Relaxed structures from a DFT study of these cases:
- methoxo(methyl)bis(methylcyclopentadienyl)hafnium adsorbed on bare W(110)
- the reaction Hf(MeCp)2Me(OMe) → Hf(MeCp)2(OMe)* + Me* (Hf(MeCp)2Me(OMe) = methoxo(methyl)bis(methylcyclopentadienyl)hafnium) on bare W(110)
- the reaction Hf(MeCp)2Me(OMe) → C14H19HfO* + H* (by C-H scission; Hf(MeCp)2Me(OMe) = methoxo(methyl)bis(methylcyclopentadienyl)hafnium) on bare W(110)

They can include metastable forms and reference structures, such as a clean host or a free molecule. Learned potentials proposed many of the starting structures, and made any amorphous part.

A slab (C14H20HfOW64), relaxed in r2SCAN+rVV10 with the first 32 atoms held:
100
Lattice="10.9511 0 0 -3.6504 10.3248 0 0 0 30" pbc="T T F"
W 0.913 1.291 6
W 3.65 1.291 6
W 6.388 1.291 6
W 9.126 1.291 6
W 0 3.872 6
W 2.738 3.872 6
W 5.476 3.872 6
W 8.213 3.872 6
W -0.913 6.453 6
W 1.825 6.453 6
W 4.563 6.453 6
W 7.301 6.453 6
W -1.825 9.034 6
W 0.913 9.034 6
W 3.65 9.034 6
W 6.388 9.034 6
W 0 0 8.235
W 2.738 0 8.235
W 5.476 0 8.235
W 8.213 0 8.235
W -0.913 2.581 8.235
W 1.825 2.581 8.235
W 4.563 2.581 8.235
W 7.301 2.581 8.235
W -1.825 5.162 8.235
W 0.913 5.162 8.235
W 3.65 5.162 8.235
W 6.388 5.162 8.235
W -2.738 7.744 8.235
W 0 7.744 8.235
W 2.738 7.744 8.235
W 5.476 7.744 8.235
W 3.65 9.049 10.442
W 0.926 1.28 10.486
W 3.651 1.301 10.474
W 6.391 1.301 10.473
W 9.137 1.288 10.474
W -0.006 3.86 10.452
W 2.726 3.889 10.47
W 5.459 3.874 10.473
W 8.204 3.867 10.481
W -0.926 6.449 10.482
W 7.289 6.442 10.466
W 1.789 6.462 10.48
W 4.545 6.456 10.483
W -1.81 9.029 10.504
W 0.908 9.041 10.506
W 6.397 9.026 10.474
W 5.495 0.026 12.619
W 8.238 0.009 12.603
W -0.905 2.572 12.631
W 1.792 2.646 12.607
W 4.565 2.623 12.601
W 7.308 2.557 12.63
W 9.109 5.094 12.617
W 5.444 7.796 12.62
W 2.748 0.111 12.749
W 0.898 5.204 12.685
W 3.651 5.181 12.658
W 6.356 5.187 12.66
W 8.163 7.703 12.717
W 2.793 7.785 12.719
W -3.627 10.284 12.713
W -0.08 7.77 12.855
C 7.882 5.843 14.316
C 2.215 6.235 14.526
H 7.905 6.962 14.622
C 1.593 8.518 14.595
H 6.886 5.504 14.726
C 0.68 6.323 14.653
C 2.75 7.612 14.804
O 3.081 0.262 14.907
C 0.325 7.762 14.945
H 8.636 5.351 14.959
H 1.677 9.539 14.988
H 2.746 5.448 15.074
Hf -1.865 9.071 15.084
H 4.638 1.555 15.274
H 0.147 5.591 15.257
H 3.016 2.246 15.479
C 3.622 1.348 15.635
H 4.599 7.175 15.77
H 6.115 9.972 15.79
H 0.597 2.028 15.901
C 3.735 7.833 15.906
H 4.09 8.866 15.895
H -0.043 7.95 15.977
C 6.977 9.627 16.342
H 6.717 7.413 16.359
C 7.301 8.277 16.634
H 3.656 1.094 16.698
C 0.659 0.137 16.93
C 0.626 1.63 16.922
H 3.3 7.627 16.894
H -0.279 1.982 17.425
H 1.485 2.055 17.44
C -2.442 8.267 17.367
C -2.032 9.617 17.542
H -1.937 7.393 17.755
H -1.155 9.945 18.082
